Relaxed structures: Imma NiFe2O4(010) [spinel (110)] on P4mm BaTiO3(110)

1 cell of NiFe2O4(010) on 2 of BaTiO3(110), with [100] along [1-10]; the film is strained by −2.0% and −4.1% in the plane and +1.8% along its normal. The learned potential PET-MAD placed the film on the substrate, for up to three pairs of terminations. DFT then relaxed up to 6 Å on each side of the interface, with the rest of the substrate held and the rest of the film rigid, and the same atoms of each slab alone.

The interface (14 Ba, 32 Fe, 16 Ni, 106 O and 14 Ti atoms), relaxed in r2SCAN+rVV10:
182
Lattice="0 5.6231 0 -8.0758 0 0 0 0 57.6" pbc="T T F"
O -6.103 1.396 7.077
O -2.065 1.396 7.077
Ba -4.04 5.618 8.098
Ba -0.002 5.618 8.098
Ti -6.017 2.592 8.341
Ti -1.979 2.592 8.341
O -4.111 2.929 8.26
O -0.073 2.929 8.26
O -6.12 4.353 9.583
O -2.082 4.353 9.583
O -6.091 1.456 9.747
O -2.053 1.456 9.747
Ba -8.06 2.79 11.097
Ba -4.022 2.79 11.097
Ti -5.972 5.542 11.053
Ti -1.935 5.542 11.053
O -4.129 5.612 11.051
O -0.091 5.612 11.051
O -6.101 1.406 12.479
O -2.063 1.406 12.479
O -6.101 4.217 12.479
O -2.063 4.217 12.479
Ba -8.063 0 13.885
Ba -4.025 0 13.885
Ti -5.989 2.812 13.885
O -4.123 2.812 13.885
Ti -1.951 2.812 13.885
O -0.085 2.812 13.885
O -6.101 1.406 15.291
O -2.063 1.406 15.291
O -6.101 4.217 15.291
O -2.063 4.217 15.291
Ti -5.989 0 16.696
O -4.123 0 16.696
Ti -1.951 0 16.696
O -0.085 0 16.696
Ba -8.063 2.812 16.696
Ba -4.025 2.812 16.696
O -6.101 1.406 18.102
O -2.063 1.406 18.102
O -6.101 4.217 18.102
O -2.063 4.217 18.102
Ba -8.063 0 19.508
Ba -4.025 0 19.508
Ti -5.989 2.812 19.508
O -4.123 2.812 19.508
Ti -1.951 2.812 19.508
O -0.085 2.812 19.508
O -6.104 1.426 20.89
O -2.071 1.422 20.914
O -6.099 4.233 20.906
O -2.068 4.227 20.922
O -4.104 0.016 22.307
O -0.122 0.014 22.312
Ba -8.047 2.834 22.302
Ba -4.044 2.814 22.296
Ti -5.949 5.609 22.334
Ti -1.977 5.605 22.294
O -6.089 1.43 23.667
O -2.068 1.429 23.728
O -6.088 4.276 23.707
O -2.096 4.257 23.755
Ba -0.018 0.17 24.996
Ti -5.943 2.768 25.122
O -4.079 2.81 25.055
Ti -2.057 2.78 25.063
O -0.078 2.871 25.059
Ba -4.078 0.018 25.335
O -6.206 1.412 26.395
O -2.026 1.379 26.519
O -6.101 4.095 26.525
O -1.969 4.045 26.628
Ni -8.013 3.756 26.829
O -0.057 5.329 28.049
Fe -6.988 1.179 28.1
Fe -2.198 2.592 28.087
O -3.994 5.444 28.068
Fe -2.076 5.45 28.077
O -4.061 2.566 28.195
Fe -5.13 4.007 28.163
O -0.12 2.566 28.279
O -2.077 1.184 29.502
O -2.045 4.033 29.499
Ni -4.084 1.163 29.588
O -6.084 1.166 29.727
O -6.127 3.998 29.741
Ni -0.059 3.995 29.653
Fe -1.106 1.188 31.104
O -4.125 2.513 31.125
Fe -6.094 2.585 31.139
Fe -3.025 3.995 31.099
O -8.075 5.341 31.134
O -4.132 5.467 31.12
O -8.075 2.657 31.154
Fe -6.103 5.399 31.17
O -6.099 1.186 32.583
Ni -4.084 1.183 32.641
O -6.106 3.993 32.583
Ni -0.046 3.994 32.641
O -2.069 1.18 32.7
O -2.06 3.997 32.7
Fe -7.146 1.244 34.135
O -3.994 2.466 34.134
Fe -2.065 2.589 34.135
O -0.136 2.709 34.135
Fe -5.06 3.931 34.135
O -3.973 5.407 34.134
Fe -2.066 5.401 34.135
O -0.159 5.392 34.134
Ni -4.084 1.182 35.627
O -2.068 1.181 35.57
O -2.061 3.997 35.569
Ni -0.046 3.994 35.627
O -6.098 1.185 35.686
O -6.107 3.992 35.686
Fe -1.022 1.119 37.122
O -8.011 2.596 37.12
Fe -6.104 2.589 37.122
O -4.197 2.581 37.12
Fe -3.108 4.056 37.121
O -8.032 5.278 37.121
Fe -6.103 5.401 37.121
O -4.174 5.521 37.121
O -6.099 1.186 38.555
Ni -4.084 1.183 38.614
O -6.106 3.993 38.556
Ni -0.046 3.994 38.614
O -2.069 1.18 38.672
O -2.06 3.997 38.672
Fe -7.146 1.244 40.107
O -3.994 2.466 40.107
Fe -2.065 2.589 40.107
O -0.136 2.709 40.107
Fe -5.06 3.931 40.108
O -3.973 5.407 40.106
Fe -2.066 5.401 40.108
O -0.159 5.392 40.106
O -2.068 1.181 41.542
O -2.061 3.997 41.541
Ni -4.084 1.182 41.6
Ni -0.046 3.994 41.6
O -6.098 1.185 41.658
O -6.107 3.992 41.658
Fe -1.022 1.119 43.094
O -8.011 2.596 43.092
Fe -6.104 2.589 43.094
O -4.197 2.581 43.092
Fe -3.108 4.056 43.093
O -8.032 5.278 43.093
Fe -6.103 5.401 43.093
O -4.174 5.521 43.093
O -6.099 1.186 44.527
O -6.106 3.993 44.528
Ni -4.084 1.183 44.586
O -2.069 1.18 44.644
O -2.06 3.997 44.645
Ni -0.046 3.994 44.586
Fe -7.17 1.186 46.058
O -3.985 2.539 46.091
Fe -2.038 2.561 46.054
O -0.126 2.676 46.072
Fe -5.089 3.992 46.076
O -0.122 5.317 46.069
O -3.988 5.448 46.091
Fe -2.037 5.43 46.062
O -2.034 3.997 47.422
O -6.056 1.189 47.548
O -2.057 1.184 47.459
Ni -4.055 1.187 47.566
Ni -0.058 3.991 47.643
O -6.08 3.99 47.711
Fe -3.247 4.004 48.719
Fe -6.216 2.482 49.006
Fe -6.212 5.511 48.998
O -8.029 2.648 49.062
O -4.218 2.582 49.109
O -8.018 5.332 49.053
O -4.236 5.417 49.094
Fe -1.008 1.175 49.283
O -5.945 1.187 50.361
Ni -3.978 1.179 50.48
O -2.143 1.122 50.621

The strained slab of Imma NiFe2O4(010) [spinel (110)] alone (32 Fe, 16 Ni and 64 O atoms), relaxed in r2SCAN+rVV10:
112
Lattice="0 5.6231 0 -8.0758 0 0 0 0 38.4" pbc="T T F"
Ni -7.99 3.787 7.322
O -1.833 4.028 7.288
O -6.315 2.898 7.36
O -7.963 5.399 8.426
Fe -6.951 1.341 8.513
Fe -5.157 3.825 8.513
O -4.101 5.343 8.528
O -3.967 2.457 8.634
Fe -2.216 5.354 8.581
Fe -2.162 2.695 8.668
O -0.26 2.531 8.787
O -2.107 1.118 9.943
Ni -4.113 1.095 10.041
O -2.052 4.049 10.061
Ni -0.04 4.059 10.089
O -6.104 1.183 10.17
O -6.108 3.977 10.174
Fe -1.121 1.193 11.548
O -4.142 2.486 11.573
Fe -6.119 2.586 11.601
O -0.02 2.675 11.597
Fe -3.08 3.981 11.616
O -8.073 5.355 11.595
Fe -6.115 5.394 11.597
O -4.159 5.461 11.602
O -6.106 1.186 13.043
O -6.114 3.993 13.044
Ni -4.092 1.183 13.101
Ni -0.054 3.994 13.102
O -2.077 1.18 13.16
O -2.068 3.997 13.16
Fe -7.154 1.244 14.595
O -4.002 2.466 14.595
Fe -2.073 2.589 14.595
O -0.143 2.709 14.595
Fe -5.068 3.931 14.595
O -3.981 5.407 14.594
Fe -2.074 5.401 14.596
O -0.167 5.392 14.594
O -2.076 1.181 16.03
O -2.069 3.997 16.029
O -6.106 1.185 16.146
Ni -4.092 1.182 16.088
O -6.115 3.992 16.146
Ni -0.054 3.994 16.088
Fe -1.03 1.119 17.582
O -8.018 2.596 17.58
Fe -6.112 2.589 17.582
O -4.204 2.581 17.58
Fe -3.116 4.056 17.581
O -8.04 5.278 17.581
Fe -6.111 5.401 17.581
O -4.181 5.521 17.581
O -6.106 1.186 19.015
O -6.114 3.993 19.016
Ni -4.092 1.183 19.074
O -2.077 1.18 19.132
O -2.068 3.997 19.133
Ni -0.054 3.994 19.074
Fe -7.154 1.244 20.567
O -4.002 2.466 20.567
Fe -2.073 2.589 20.567
O -0.143 2.709 20.567
Fe -5.068 3.931 20.568
O -3.981 5.407 20.566
Fe -2.074 5.401 20.568
O -0.167 5.392 20.566
O -2.076 1.181 22.002
O -2.069 3.997 22.001
O -6.106 1.185 22.119
Ni -4.092 1.182 22.06
O -6.115 3.992 22.118
Ni -0.054 3.994 22.06
Fe -1.03 1.119 23.554
O -8.018 2.596 23.552
Fe -6.112 2.589 23.554
O -4.204 2.581 23.552
Fe -3.116 4.056 23.553
O -8.04 5.278 23.553
Fe -6.111 5.401 23.553
O -4.181 5.521 23.553
O -6.106 1.186 24.988
Ni -4.092 1.183 25.046
O -6.114 3.993 24.988
Ni -0.054 3.994 25.046
O -2.077 1.18 25.104
O -2.068 3.997 25.105
Fe -7.178 1.186 26.518
Fe -2.045 2.561 26.514
O -0.134 2.676 26.533
Fe -5.097 3.992 26.536
O -0.13 5.317 26.529
Fe -2.045 5.43 26.522
O -3.993 2.539 26.551
O -3.996 5.448 26.552
O -2.065 1.184 27.919
O -2.042 3.997 27.883
O -6.064 1.189 28.008
Ni -4.063 1.187 28.026
Ni -0.065 3.991 28.104
O -6.088 3.99 28.171
Fe -3.255 4.004 29.179
Fe -6.224 2.482 29.466
O -8.037 2.648 29.522
O -8.026 5.332 29.513
Fe -6.22 5.511 29.459
O -4.226 2.582 29.57
O -4.244 5.417 29.554
Fe -1.015 1.175 29.743
O -5.953 1.187 30.821
Ni -3.985 1.179 30.94
O -2.151 1.122 31.081
